Relaxed crystal structures

Nb12Si11B (Amm2), relaxed in r2SCAN:
{"group": "Amm2", "cell": {"a": 7.374, "b": 10.47, "c": 9.342}, "sites": [["B", "2a", 0, 0, 0.4329], ["Si", "2b", 0.5, 0, 0.4165], ["Si", "4d", 0, 0.3377, 0.4247], ["Si", "4e", 0.5, 0.3249, 0.4148], ["Si", "4c", 0.2412, 0, 0.5723], ["Si", "8f", 0.2525, 0.3332, 0.5795], ["Nb", "2a", 0, 0, 0.1542], ["Nb", "2b", 0.5, 0, 0.1403], ["Nb", "4d", 0, 0.1679, 0.6443], ["Nb", "4e", 0.5, 0.1645, 0.6394], ["Nb", "4c", 0.2489, 0, 0.856], ["Nb", "8f", 0.2269, 0.1619, 0.3582]]}

Nb11WSi11B (Amm2), relaxed in r2SCAN:
{"group": "Amm2", "cell": {"a": 7.393, "b": 10.412, "c": 9.302}, "sites": [["B", "2a", 0, 0, 0.428], ["Si", "2b", 0.5, 0, 0.4164], ["Si", "4d", 0, 0.3404, 0.4249], ["Si", "4e", 0.5, 0.3221, 0.4153], ["Si", "4c", 0.2406, 0, 0.5726], ["Si", "8f", 0.2515, 0.3346, 0.5799], ["W", "2a", 0, 0, 0.1527], ["Nb", "2b", 0.5, 0, 0.1405], ["Nb", "4d", 0, 0.1691, 0.6444], ["Nb", "4e", 0.5, 0.165, 0.6392], ["Nb", "4c", 0.2524, 0, 0.8569], ["Nb", "8f", 0.2231, 0.1615, 0.3584]]}

Nb11VSi11B (Amm2), relaxed in r2SCAN:
{"group": "Amm2", "cell": {"a": 7.367, "b": 10.388, "c": 9.321}, "sites": [["B", "2a", 0, 0, 0.4295], ["Si", "2b", 0.5, 0, 0.4161], ["Si", "4d", 0, 0.3417, 0.4255], ["Si", "4e", 0.5, 0.3219, 0.4163], ["Si", "4c", 0.2408, 0, 0.5718], ["Si", "8f", 0.2492, 0.3366, 0.5806], ["V", "2a", 0, 0, 0.1503], ["Nb", "2b", 0.5, 0, 0.1409], ["Nb", "4d", 0, 0.1686, 0.645], ["Nb", "4e", 0.5, 0.1653, 0.6397], ["Nb", "4c", 0.2538, 0, 0.8552], ["Nb", "8f", 0.2239, 0.1619, 0.3578]]}

TaNb11Si11B (Amm2), relaxed in r2SCAN:
{"group": "Amm2", "cell": {"a": 7.384, "b": 10.461, "c": 9.328}, "sites": [["B", "2a", 0, 0, 0.432], ["Si", "2b", 0.5, 0, 0.4165], ["Si", "4d", 0, 0.3377, 0.4251], ["Si", "4e", 0.5, 0.3252, 0.4149], ["Si", "4c", 0.2414, 0, 0.5723], ["Si", "8f", 0.2523, 0.3334, 0.5796], ["Ta", "2a", 0, 0, 0.1558], ["Nb", "2b", 0.5, 0, 0.1405], ["Nb", "4d", 0, 0.1677, 0.6442], ["Nb", "4e", 0.5, 0.1647, 0.6395], ["Nb", "4c", 0.248, 0, 0.8564], ["Nb", "8f", 0.2262, 0.1618, 0.358]]}

TaNb11Si11B (Amm2), relaxed in PBEsol:
{"group": "Amm2", "cell": {"a": 7.365, "b": 10.363, "c": 9.305}, "sites": [["B", "2a", 0, 0, 0.4325], ["Si", "2b", 0.5, 0, 0.4158], ["Si", "4d", 0, 0.3392, 0.4242], ["Si", "4e", 0.5, 0.3231, 0.4146], ["Si", "4c", 0.2414, 0, 0.573], ["Si", "8f", 0.2521, 0.3334, 0.5801], ["Ta", "2a", 0, 0, 0.1572], ["Nb", "2b", 0.5, 0, 0.1409], ["Nb", "4d", 0, 0.1676, 0.6444], ["Nb", "4e", 0.5, 0.1648, 0.64], ["Nb", "4c", 0.2517, 0, 0.8559], ["Nb", "8f", 0.225, 0.1614, 0.3577]]}

Nb12Si11B (Amm2), relaxed in PBEsol:
{"group": "Amm2", "cell": {"a": 7.356, "b": 10.371, "c": 9.317}, "sites": [["B", "2a", 0, 0, 0.4331], ["Si", "2b", 0.5, 0, 0.4158], ["Si", "4d", 0, 0.3392, 0.4239], ["Si", "4e", 0.5, 0.3228, 0.4145], ["Si", "4c", 0.2412, 0, 0.573], ["Si", "8f", 0.2522, 0.3333, 0.58], ["Nb", "2a", 0, 0, 0.1555], ["Nb", "2b", 0.5, 0, 0.1408], ["Nb", "4d", 0, 0.168, 0.6445], ["Nb", "4e", 0.5, 0.1646, 0.6399], ["Nb", "4c", 0.2524, 0, 0.8556], ["Nb", "8f", 0.2255, 0.1615, 0.3579]]}

TaNb11Si11B (Imm2), relaxed in r2SCAN:
{"group": "Imm2", "cell": {"a": 7.394, "b": 10.445, "c": 9.328}, "sites": [["B", "2a", 0, 0, 0.4322], ["Si", "2b", 0, 0.5, 0.918], ["Si", "4d", 0, 0.344, 0.4197], ["Si", "4d", 0, 0.1805, 0.9181], ["Si", "4c", 0.2383, 0, 0.5728], ["Si", "8e", 0.2515, 0.3339, 0.5788], ["Ta", "2a", 0, 0, 0.1559], ["Nb", "2b", 0, 0.5, 0.6437], ["Nb", "4d", 0, 0.1707, 0.6415], ["Nb", "4d", 0, 0.3372, 0.1411], ["Nb", "4c", 0.2336, 0, 0.8568], ["Nb", "8e", 0.2245, 0.162, 0.3576]]}

Nb11VSi11B (Imm2), relaxed in r2SCAN:
{"group": "Imm2", "cell": {"a": 7.391, "b": 10.374, "c": 9.297}, "sites": [["B", "2a", 0, 0, 0.4335], ["Si", "2b", 0, 0.5, 0.9092], ["Si", "4d", 0, 0.3476, 0.4212], ["Si", "4d", 0, 0.1804, 0.9206], ["Si", "4c", 0.2405, 0, 0.5714], ["Si", "8e", 0.2477, 0.3377, 0.5804], ["Nb", "2a", 0, 0, 0.1557], ["V", "2b", 0, 0.5, 0.6386], ["Nb", "4d", 0, 0.1705, 0.6421], ["Nb", "4d", 0, 0.3371, 0.141], ["Nb", "4c", 0.2318, 0, 0.8556], ["Nb", "8e", 0.2246, 0.1635, 0.358]]}

TaNb11Si11B (Cm), relaxed in r2SCAN:
{"group": "Cm", "cell": {"a": 13.997, "b": 7.397, "c": 9.33, "beta": 131.78}, "sites": [["B", "2a", -0.0002, 0, 0.565], ["Ta", "2a", 0.1698, 0, 0.5282], ["Si", "2a", 0.5012, 0, 0.5832], ["Si", "2a", 0.3439, 0, 0.9242], ["Si", "2a", 0.6566, 0, 0.2367], ["Si", "2a", 0.1803, 0, 0.2617], ["Si", "2a", 0.8193, 0, 0.9015], ["Si", "4b", -0.0002, 0.2388, 0.4266], ["Si", "4b", 0.3338, 0.251, 0.7552], ["Si", "4b", 0.6662, 0.2512, 0.087], ["Nb", "2a", 0, 0, 0.8453], ["Nb", "2a", 0.4999, 0, 0.8562], ["Nb", "2a", 0.8295, 0, 0.1883], ["Nb", "2a", 0.3377, 0, 0.1967], ["Nb", "2a", 0.6634, 0, 0.5224], ["Nb", "4b", 0.0006, 0.2342, 0.1442], ["Nb", "4b", 0.1617, 0.2235, 0.8029], ["Nb", "4b", 0.8378, 0.2258, 0.4797]]}

TaNb11Si11B (P1), relaxed in r2SCAN:
{"group": "P1", "cell": {"a": 7.386, "b": 7.92, "c": 7.919, "alpha": 82.54, "beta": 62.18, "gamma": 62.2}, "sites": [["B", "1a", 0.5687, 0.4334, 0.4323], ["Ta", "1a", 0.8669, 0.5189, 0.1962], ["Si", "1a", 0.0818, 0.4186, 0.418], ["Si", "1a", 0.58, 0.7633, 0.077], ["Si", "1a", 0.5805, 0.0767, 0.7625], ["Si", "1a", 0.0823, 0.0973, 0.7383], ["Si", "1a", 0.082, 0.7373, 0.0981], ["Si", "1a", 0.6654, 0.5718, 0.575], ["Si", "1a", 0.1891, 0.5741, 0.5718], ["Si", "1a", 0.6726, 0.9137, 0.2439], ["Si", "1a", 0.6722, 0.2452, 0.9128], ["Si", "1a", 0.1697, 0.9112, 0.2466], ["Si", "1a", 0.1705, 0.244, 0.9123], ["Nb", "1a", 0.8466, 0.1551, 0.1547], ["Nb", "1a", 0.3542, 0.1441, 0.1437], ["Nb", "1a", 0.3614, 0.8116, 0.4708], ["Nb", "1a", 0.3563, 0.471, 0.8128], ["Nb", "1a", 0.8611, 0.4778, 0.8053], ["Nb", "1a", 0.8569, 0.8034, 0.478], ["Nb", "1a", 0.379, 0.8559, 0.8573], ["Nb", "1a", 0.9076, 0.8567, 0.8567], ["Nb", "1a", 0.8673, 0.196, 0.5204], ["Nb", "1a", 0.4179, 0.5199, 0.1959], ["Nb", "1a", 0.4166, 0.1967, 0.5196]]}
